Relaxed structures from a DFT study of one V atom on free-standing monolayer 1T-HfS2 with two S vacancies, one in each face and as close as they can be

They can include metastable forms and reference structures, such as a clean host or a free molecule. Learned potentials proposed many of the starting structures, and made any amorphous part.

A slab (Hf16S30V, net moment 1 μB), relaxed in r2SCAN+rVV10:
47
Lattice="14.5334 0 0 -7.2667 12.5863 0 0 0 17" pbc="T T F"
S 11.744 2.601 6.913
S 4.596 2.656 6.908
S -0.922 5.759 6.903
S 2.754 5.784 6.936
S 9.961 5.754 6.917
S -2.742 8.912 6.903
S 0.934 8.933 6.946
S 8.123 8.873 6.913
S -0.883 12.083 6.936
S 0.877 2.554 6.955
S 8.173 2.617 7.004
S 6.35 5.773 7.004
S -4.619 12.073 6.955
S 4.555 9.015 7.058
S 2.817 12.027 7.059
Hf 2.874 1.662 8.236
Hf -0.998 1.766 8.342
Hf 0.905 4.753 8.345
Hf -0.915 7.865 8.317
Hf -6.239 10.843 8.342
Hf -2.7 10.998 8.345
Hf 9.986 1.576 8.45
Hf 8.172 4.721 8.444
Hf 11.765 4.762 8.37
Hf 2.715 7.84 8.393
Hf 10.004 7.812 8.37
Hf 6.355 7.864 8.449
Hf 0.878 11.021 8.393
Hf 6.416 1.568 8.451
Hf 4.564 4.776 8.451
Hf 4.411 10.94 8.675
S 4.469 0.525 9.782
S 2.687 3.612 9.782
S -0.895 3.689 9.825
S -2.707 6.831 9.813
S 0.882 6.809 9.8
S -0.931 9.949 9.8
S -4.522 9.97 9.825
S 8.153 0.505 9.902
S 11.804 0.607 9.923
S 6.356 3.672 9.877
S 10.009 3.702 9.859
S 4.512 6.811 9.901
S 8.208 6.82 9.859
S 6.426 9.922 9.922
S 2.653 9.925 9.976
V 6.72 12.273 10.097

A slab (Hf16S30V, net moment 1 μB), relaxed in r2SCAN+rVV10:
47
Lattice="14.5334 0 0 -7.2667 12.5863 0 0 0 17" pbc="T T F"
S -0.891 5.718 6.735
S 2.755 5.733 6.707
S 6.405 5.788 6.746
S 10.025 5.77 6.748
S 4.495 2.525 6.827
S 8.197 2.58 6.788
S 0.952 8.904 6.769
S 4.62 9.004 6.838
S -0.946 11.985 6.84
S 2.84 12.025 6.843
S 0.921 2.454 6.876
S 11.902 2.523 6.852
S -2.72 8.984 6.864
S 8.229 9.069 6.887
Hf 6.395 1.541 8.244
Hf 10.015 1.562 8.229
Hf 0.933 4.725 8.17
Hf 4.594 4.731 8.163
Hf 8.213 4.697 8.211
Hf 11.822 4.689 8.213
Hf -4.492 7.803 8.244
Hf -0.85 7.805 8.171
Hf 2.771 7.829 8.162
Hf 6.395 7.854 8.216
Hf 0.983 11.003 8.214
Hf 2.75 1.679 8.398
Hf 4.488 10.951 8.449
Hf -0.89 1.654 8.465
Hf -2.524 10.909 8.475
Hf -6.274 10.879 8.588
S 6.373 3.665 9.644
S -2.668 6.789 9.643
S 0.96 6.791 9.61
S 4.568 6.776 9.628
S 4.562 0.497 9.706
S 8.188 0.497 9.675
S 2.752 3.717 9.709
S 10.007 3.681 9.668
S 8.206 6.787 9.659
S 1.01 0.541 9.847
S 11.699 0.585 9.844
S -0.869 3.713 9.768
S -0.778 9.861 9.75
S 2.731 9.894 9.769
S 6.384 9.834 9.876
S -4.462 9.904 9.854
V 6.334 12.069 10.293

A slab (Hf16S30V, net moment 3 μB), relaxed in r2SCAN+rVV10:
47
Lattice="14.5334 0 0 -7.2667 12.5863 0 0 0 17" pbc="T T F"
S 0.89 2.677 6.633
S 4.6 2.699 6.871
S 11.793 2.651 6.882
S -0.937 5.792 6.877
S 2.786 5.806 6.886
S -4.636 12.002 6.934
S -0.923 12.085 6.919
S 8.188 2.631 6.992
S 6.386 5.805 7.033
S 9.965 5.769 6.981
S -2.77 8.907 6.967
S 0.913 8.923 6.958
S 2.79 12.004 7.026
S 4.562 8.982 7.081
S 8.151 8.975 7.06
Hf 2.678 1.639 8.076
Hf -0.823 1.759 8.218
Hf 0.926 4.713 8.246
Hf -0.918 7.831 8.338
Hf 6.34 1.605 8.418
Hf 10.025 1.586 8.389
Hf -2.7 4.698 8.365
Hf 4.526 4.696 8.403
Hf 2.672 7.776 8.381
Hf 10.035 7.782 8.434
Hf -2.705 11.036 8.376
Hf 0.821 11.034 8.377
Hf 8.185 4.702 8.476
Hf 6.337 7.823 8.514
Hf -6.218 10.897 8.517
Hf 4.297 10.872 8.668
S 12.038 0.528 9.663
S 4.397 0.573 9.719
S 8.175 0.53 9.826
S -0.828 3.65 9.823
S 2.683 3.608 9.793
S 0.88 6.748 9.794
S -0.936 9.962 9.812
S 10.045 3.64 9.867
S 6.334 3.654 9.88
S -2.693 6.81 9.856
S 4.497 6.813 9.889
S 8.194 6.812 9.913
S -4.501 9.999 9.917
S 6.386 10.097 9.851
S 2.577 9.899 9.971
V 0.928 2.078 10.367
